Relaxed structures: P4/nmm LaCuOSe(102) on I-42d CuInSe2(110)

2 cells of LaCuOSe(102) on 2 of CuInSe2(110), with [010] along [1-10]; the film is strained by +1.2% and −2.5% in the plane and +0.7% along its normal. The learned potential PET-MAD placed the film on the substrate, for up to three pairs of terminations. DFT then relaxed up to 6 Å on each side of the interface, with the rest of the substrate held and the rest of the film rigid, and the same atoms of each slab alone.

The interface (50 Cu, 22 In, 28 La, 28 O and 72 Se atoms), relaxed in r2SCAN+rVV10:
200
Lattice="4.7131 6.689 0 -9.4933 6.689 0 0 0 56" pbc="T T F"
Se -6.941 7.616 6.951
Se 0.162 7.616 6.951
Se -2.388 4.078 7.118
Se -4.778 10.767 7.118
In -9.012 6.515 7.823
In -1.908 6.515 7.823
Cu -6.826 9.763 7.839
Cu 0.277 9.763 7.839
Cu -6.184 6.815 9.06
Cu 0.919 6.815 9.06
Se -5.91 4.343 9.164
Se 1.193 4.343 9.164
In -1.187 3.265 9.265
In -3.577 9.954 9.265
Se -3.761 7.378 9.396
Se 3.342 7.378 9.396
Se -7.209 7.451 11.164
Se -0.106 7.451 11.164
In -4.744 3.377 11.287
In 2.359 3.377 11.287
Cu -2.399 6.683 11.271
Cu 4.705 6.683 11.271
Se -2.302 4.273 11.422
Se -4.692 10.962 11.422
Se -1.115 0.937 13.212
Se -3.506 7.626 13.212
Cu -1.195 3.345 13.336
In -5.942 6.689 13.336
In 1.161 6.689 13.336
Cu -3.585 10.034 13.336
Se 1.099 4.08 13.459
Se -1.291 10.769 13.459
Se -2.453 4.08 15.258
Se -4.843 10.769 15.258
In 0 0 15.381
Cu -4.747 3.344 15.381
Cu 2.357 3.344 15.381
In -2.39 6.689 15.381
Se -7.057 7.626 15.505
Se 0.046 7.626 15.505
Se -5.862 4.282 17.303
Se 1.241 4.282 17.303
In -1.195 3.345 17.427
Cu -5.942 6.689 17.427
Cu 1.161 6.689 17.427
In -3.585 10.034 17.427
Se -3.648 7.424 17.551
Se 3.455 7.424 17.551
Se -7.199 7.424 19.349
Se -0.096 7.424 19.349
Cu 0 0 19.473
In -4.747 3.344 19.473
In 2.357 3.344 19.473
Cu -2.39 6.689 19.473
Se -2.31 4.282 19.596
Se -4.701 10.971 19.596
Se -1.115 0.937 21.395
Se -3.506 7.626 21.395
Cu -1.195 3.345 21.518
In -5.942 6.689 21.518
In 1.161 6.689 21.518
Cu -3.585 10.034 21.518
Se 1.099 4.08 21.642
Se -1.291 10.769 21.642
Se -2.497 4.118 23.39
Se -4.823 10.75 23.433
Cu -7.113 10.012 23.545
Cu -4.773 3.38 23.589
In -9.46 6.679 23.57
In -2.432 6.716 23.599
Se -7.017 7.615 23.709
Se -0.002 7.668 23.655
Se 1.177 4.375 25.348
In -1.191 3.322 25.488
Se -5.838 4.305 25.536
Cu 1.087 6.765 25.585
In -3.549 10.02 25.599
Cu -5.966 6.702 25.717
Se 3.399 7.441 25.669
Se -3.619 7.404 25.859
Cu -1.909 6.491 27.272
In 2.334 3.333 27.416
Se -7.299 7.495 27.54
Se -4.826 11.126 27.551
Cu -0.123 0.193 27.673
Se -2.22 4.155 27.715
Se 0.225 7.357 27.695
In -0.125 9.992 27.747
O 1.655 3.885 29.388
O -0.711 0.5 29.596
Cu -5.556 3.93 30.154
La -2.542 1.804 30.286
La -0.222 5.196 30.255
Se -7.454 5.269 30.308
Cu -3.198 7.28 30.297
Se -5.118 8.636 30.262
La -8.279 8.325 30.374
La -5.905 11.71 30.434
Se -3.503 4.982 30.797
Se -1.146 8.337 30.832
O -0.598 2.977 31.037
O 1.731 6.279 31.07
Cu -5.521 6.428 31.37
Cu -3.182 9.755 31.383
O -2.882 2.053 32.616
O -0.55 5.415 32.605
Cu -7.62 5.388 32.74
Cu -5.277 8.741 32.698
Se -0.109 0.099 33.145
Se 2.225 3.457 33.14
La -0.988 3.233 33.433
La -4.739 3.36 33.391
La -2.388 6.71 33.398
La 1.356 6.562 33.453
Se -5.642 6.498 33.828
Se -3.292 9.842 33.838
O -2.799 4.496 34.205
O -0.443 7.842 34.211
Cu -7.633 7.92 34.235
Cu -5.3 11.245 34.235
Cu -0.338 0.255 35.676
O -5.105 3.617 35.702
Cu 2.019 3.6 35.676
O -2.749 6.961 35.702
Se -2.31 1.656 36.181
Se 0.047 5 36.181
La -6.944 4.902 36.36
La -4.587 8.246 36.36
La -3.191 4.779 36.53
La -0.835 8.124 36.53
Se -7.827 8.033 36.711
Se -5.471 11.378 36.711
Cu -0.309 2.747 37.219
O -5.034 6.067 37.189
Cu 2.048 6.092 37.219
O -2.677 9.411 37.189
Cu -2.524 1.796 38.664
Cu -0.168 5.14 38.664
O -7.292 5.157 38.69
O -4.935 8.502 38.69
Se -4.497 3.197 39.169
Se -2.14 6.541 39.169
La -9.13 6.442 39.349
La -6.774 9.787 39.349
La -5.378 6.32 39.518
La -3.022 9.665 39.518
Se -0.521 2.885 39.699
Se 1.836 6.229 39.699
Cu -2.495 4.288 40.208
O -7.22 7.607 40.177
Cu -0.139 7.633 40.208
O -4.864 10.952 40.177
Cu -4.711 3.337 41.652
O -9.479 6.698 41.678
Cu -2.354 6.681 41.652
O -7.122 10.043 41.678
Se -6.683 4.737 42.158
Se -4.326 8.082 42.158
La -1.824 1.294 42.337
La 0.533 4.639 42.337
La -7.565 7.861 42.506
La -5.208 11.205 42.506
Se -2.707 4.426 42.687
Se -0.351 7.77 42.687
O 0.086 2.459 43.165
Cu -4.682 5.829 43.196
O 2.443 5.803 43.165
Cu -2.326 9.173 43.196
O -2.219 1.58 44.648
Cu -6.948 4.92 44.643
O 0.138 4.925 44.648
Cu -4.592 8.264 44.643
Se -8.921 6.309 45.137
Se -6.564 9.654 45.137
La -4.074 2.889 45.241
La -1.717 6.233 45.241
La -0.307 2.735 45.467
La 2.049 6.08 45.467
Se -4.956 6.016 45.661
Se -2.599 9.36 45.661
O -2.171 4.05 46.091
O 0.186 7.394 46.091
Cu -6.94 7.417 46.255
Cu -4.583 10.762 46.255
O -4.435 3.141 47.591
Cu -9.066 6.411 47.603
O -2.078 6.486 47.591
Cu -6.71 9.756 47.603
Se -1.658 1.189 48.298
La -2.542 4.309 48.349
La -6.25 4.42 48.319
Se 0.699 4.533 48.298
La -0.186 7.654 48.349
La -3.894 7.765 48.319
Cu 0.51 2.166 48.539
Cu 2.866 5.511 48.539
Se -7.054 7.494 48.719
Se -4.698 10.839 48.719
O -4.334 5.573 49.052
O -1.977 8.918 49.052

The strained slab of P4/nmm LaCuOSe(102) alone (28 Cu, 28 La, 28 O and 28 Se atoms), relaxed in r2SCAN+rVV10:
112
Lattice="4.7131 6.689 0 -9.4933 6.689 0 0 0 33.6" pbc="T T F"
O -0.718 0.528 7.135
O 1.638 3.873 7.135
Se -7.468 5.284 7.48
Se -5.112 8.629 7.48
Cu -5.55 3.933 7.699
Cu -3.193 7.278 7.699
La -2.506 1.788 7.864
Se -3.388 4.912 7.947
La -0.149 5.133 7.864
Se -1.031 8.257 7.947
La -8.285 8.363 7.873
La -5.929 11.708 7.873
O -0.606 2.952 8.604
O 1.751 6.296 8.604
Cu -5.482 6.389 8.616
Cu -3.125 9.733 8.616
Cu -7.588 5.369 9.933
Cu -5.231 8.714 9.932
O -2.866 2.041 10.123
O -0.509 5.386 10.123
Se -0.089 0.083 10.558
Se 2.268 3.428 10.558
La -4.74 3.362 10.753
La -2.383 6.706 10.753
La -0.963 3.203 10.967
La 1.394 6.548 10.967
Se -5.626 6.486 11.099
Se -3.269 9.831 11.099
O -2.819 4.511 11.581
Cu -7.599 7.877 11.596
O -0.463 7.855 11.581
Cu -5.242 11.222 11.597
Cu -0.358 0.268 13.041
Cu 1.999 3.612 13.041
O -5.125 3.629 13.068
O -2.769 6.974 13.068
Se -2.33 1.669 13.547
Se 0.027 5.013 13.547
La -6.964 4.914 13.726
La -4.607 8.259 13.726
La -3.212 4.792 13.896
La -0.855 8.136 13.896
Se -7.847 8.046 14.077
Se -5.491 11.39 14.077
Cu -0.329 2.76 14.585
O -5.054 6.079 14.555
Cu 2.028 6.105 14.585
O -2.697 9.424 14.555
Cu -2.544 1.809 16.03
Cu -0.188 5.153 16.03
O -7.312 5.17 16.056
O -4.956 8.515 16.056
Se -4.517 3.209 16.535
Se -2.16 6.554 16.535
La -9.151 6.455 16.715
La -6.794 9.8 16.715
La -5.398 6.333 16.884
La -3.042 9.677 16.884
Se -0.541 2.898 17.065
Se 1.816 6.242 17.065
O -7.24 7.62 17.543
O -4.884 10.965 17.543
Cu -2.516 4.301 17.574
Cu -0.159 7.645 17.574
O -0.005 0.022 19.044
Cu -4.731 3.349 19.018
O 2.351 3.366 19.044
Cu -2.374 6.694 19.018
Se -6.703 4.75 19.524
Se -4.347 8.095 19.524
La -1.844 1.307 19.703
La 0.513 4.651 19.703
La -7.585 7.873 19.872
La -5.228 11.218 19.872
Se -2.728 4.438 20.053
Se -0.371 7.783 20.053
O 0.066 2.472 20.531
O 2.423 5.816 20.531
Cu -4.702 5.841 20.562
Cu -2.346 9.186 20.562
O -2.239 1.593 22.014
Cu -6.968 4.933 22.009
O 0.118 4.937 22.014
Cu -4.612 8.277 22.009
Se -8.941 6.322 22.503
Se -6.585 9.666 22.503
La -4.094 2.901 22.606
La -1.737 6.246 22.606
La -0.327 2.748 22.833
La 2.029 6.093 22.833
Se -4.976 6.028 23.027
Se -2.619 9.373 23.027
O -2.191 4.062 23.457
O 0.166 7.407 23.457
Cu -6.96 7.43 23.621
Cu -4.603 10.774 23.621
O -4.455 3.154 24.957
Cu -9.086 6.424 24.969
O -2.098 6.498 24.957
Cu -6.73 9.769 24.969
Se -1.678 1.201 25.664
La -2.562 4.322 25.715
La -6.27 4.433 25.685
Se 0.678 4.546 25.664
La -0.206 7.667 25.715
La -3.914 7.777 25.685
Cu 0.489 2.179 25.905
Cu 2.846 5.523 25.905
Se -7.075 7.507 26.085
Se -4.718 10.851 26.085
O -4.354 5.586 26.418
O -1.997 8.931 26.418
